Relaxed structures from a DFT study of Ruddlesden-Popper Sr3Ti2O7 with 2 La for Sr and 2 Al for Ti in 2 formula units; lowest arrangement found, stress-free

They can include metastable forms, forms that only their symmetry keeps from distorting, and reference structures, such as a clean host or a free molecule. Many lattices were held, and may come from another functional. Learned potentials proposed many of the starting structures, and made any amorphous part.

A crystal, started in the Ruddlesden–Popper n = 2 structure (AlLaSr2TiO7), loosely relaxed in PBEsol with the lattice free:
{"group": "Amm2", "cell": {"a": 5.398, "b": 5.405, "c": 20.09}, "sites": [["Al", "2a", 0, 0, 0.4006], ["Al", "2b", 0.5, 0, 0.0956], ["La", "2a", 0, 0, 0.183], ["La", "2a", 0, 0, 0.9958], ["O", "2a", 0, 0, 0.3011], ["O", "2a", 0, 0, 0.4982], ["O", "2a", 0, 0, 0.6939], ["O", "2b", 0.5, 0, 0.0007], ["O", "2b", 0.5, 0, 0.193], ["O", "2b", 0.5, 0, 0.8051], ["O", "8f", 0.2431, 0.2493, 0.4046], ["O", "8f", 0.2472, 0.2418, 0.0953], ["Sr", "2a", 0, 0, 0.8154], ["Sr", "2b", 0.5, 0, 0.3153], ["Sr", "2b", 0.5, 0, 0.497], ["Sr", "2b", 0.5, 0, 0.6824], ["Ti", "2a", 0, 0, 0.5933], ["Ti", "2b", 0.5, 0, 0.901]]}

A crystal, started in the Ruddlesden–Popper n = 2 structure (AlLaSr2TiO7), loosely relaxed in PBEsol with the lattice free:
{"group": "Cmcm", "cell": {"a": 5.403, "b": 20.127, "c": 5.396}, "sites": [["Al", "4c", 0, 0.3459, 0.75], ["La", "4c", 0, 0.432, 0.25], ["O", "4c", 0, 0.055, 0.75], ["O", "4c", 0, 0.2508, 0.75], ["O", "4c", 0, 0.4494, 0.75], ["O", "16h", 0.2431, 0.3483, 0.5009], ["Sr", "4c", 0, 0.0665, 0.25], ["Sr", "4c", 0, 0.2492, 0.25], ["Ti", "4c", 0, 0.1559, 0.75]]}

A crystal, started in the Ruddlesden–Popper n = 2 structure (AlLaSr2TiO7), loosely relaxed in PBEsol with the lattice free:
{"group": "Cmmm", "cell": {"a": 5.394, "b": 20.183, "c": 5.391}, "sites": [["Al", "4j", 0, 0.0969, 0.5], ["La", "2a", 0, 0, 0], ["La", "2c", 0, 0.5, 0.5], ["O", "2b", 0, 0.5, 0], ["O", "2d", 0, 0, 0.5], ["O", "4i", 0, 0.3059, 0], ["O", "4j", 0, 0.192, 0.5], ["O", "16r", 0.2476, 0.0921, 0.2521], ["Sr", "4i", 0, 0.1834, 0], ["Sr", "4j", 0, 0.3136, 0.5], ["Ti", "4i", 0, 0.4005, 0]]}

A crystal, started in the Ruddlesden–Popper n = 2 structure (AlLaSr2TiO7), loosely relaxed in PBEsol with the lattice free:
{"group": "Cmcm", "cell": {"a": 5.394, "b": 20.134, "c": 5.407}, "sites": [["Al", "4c", 0, 0.1516, 0.75], ["La", "4c", 0, 0.4317, 0.25], ["O", "4c", 0, 0.0559, 0.75], ["O", "4c", 0, 0.2482, 0.75], ["O", "4c", 0, 0.4506, 0.75], ["O", "16h", 0.2489, 0.3476, 0.0045], ["Sr", "4c", 0, 0.0655, 0.25], ["Sr", "4c", 0, 0.2489, 0.25], ["Ti", "4c", 0, 0.3412, 0.75]]}

A crystal, started in the Ruddlesden–Popper n = 2 structure (AlLaSr2TiO7), loosely relaxed in PBEsol with the lattice free:
{"group": "Amm2", "cell": {"a": 5.399, "b": 5.403, "c": 20.125}, "sites": [["Al", "2a", 0, 0, 0.3981], ["Al", "2b", 0.5, 0, 0.0928], ["La", "2a", 0, 0, 0.1773], ["La", "2a", 0, 0, 0.8136], ["O", "2a", 0, 0, 0.2962], ["O", "2a", 0, 0, 0.4938], ["O", "2a", 0, 0, 0.6962], ["O", "2b", 0.5, 0, 0.1894], ["O", "2b", 0.5, 0, 0.8006], ["O", "2b", 0.5, 0, 0.9966], ["O", "8f", 0.2433, 0.2487, 0.3972], ["O", "8f", 0.2487, 0.2455, 0.0932], ["Sr", "2a", 0, 0, 0.9951], ["Sr", "2b", 0.5, 0, 0.3108], ["Sr", "2b", 0.5, 0, 0.4947], ["Sr", "2b", 0.5, 0, 0.6787], ["Ti", "2a", 0, 0, 0.5866], ["Ti", "2b", 0.5, 0, 0.9014]]}

A crystal, started in the Ruddlesden–Popper n = 2 structure (AlLaSr2TiO7), relaxed in PBEsol with the lattice free:
{"group": "P2_1/m", "cell": {"a": 5.398, "b": 5.398, "c": 10.427, "beta": 104.98}, "sites": [["Al", "2e", 0.3483, 0.25, 0.1964], ["La", "2e", 0.2523, 0.75, 0.0008], ["O", "2e", 0.0489, 0.25, 0.6132], ["O", "2e", 0.2651, 0.25, 0.0031], ["O", "2e", 0.4343, 0.25, 0.3848], ["O", "4f", 0.0925, 0.0027, 0.1799], ["O", "4f", 0.4083, 0.5026, 0.812], ["Sr", "2e", 0.0651, 0.75, 0.6326], ["Sr", "2e", 0.4356, 0.75, 0.3723], ["Ti", "2e", 0.1529, 0.25, 0.804]]}

A crystal, started in the Ruddlesden–Popper n = 2 structure (AlLaSr2TiO7), relaxed in r2SCAN+rVV10 with the lattice free:
{"group": "Cmcm", "cell": {"a": 5.401, "b": 20.22, "c": 5.403}, "sites": [["Al", "4c", 0, 0.3483, 0.75], ["La", "4c", 0, 0.2504, 0.25], ["O", "4c", 0, 0.0568, 0.75], ["O", "4c", 0, 0.2516, 0.75], ["O", "4c", 0, 0.442, 0.75], ["O", "16h", 0.2472, 0.3422, 0.503], ["Sr", "4c", 0, 0.0661, 0.25], ["Sr", "4c", 0, 0.4362, 0.25], ["Ti", "4c", 0, 0.1519, 0.75]]}

A crystal, started in the Ruddlesden–Popper n = 2 structure (AlLaSr2TiO7), relaxed in LDA with the lattice free:
{"group": "Cmcm", "cell": {"a": 5.347, "b": 19.968, "c": 5.349}, "sites": [["Al", "4c", 0, 0.3484, 0.75], ["La", "4c", 0, 0.2504, 0.25], ["O", "4c", 0, 0.0562, 0.75], ["O", "4c", 0, 0.2515, 0.75], ["O", "4c", 0, 0.4427, 0.75], ["O", "16h", 0.2474, 0.3422, 0.5028], ["Sr", "4c", 0, 0.0662, 0.25], ["Sr", "4c", 0, 0.4362, 0.25], ["Ti", "4c", 0, 0.1518, 0.75]]}
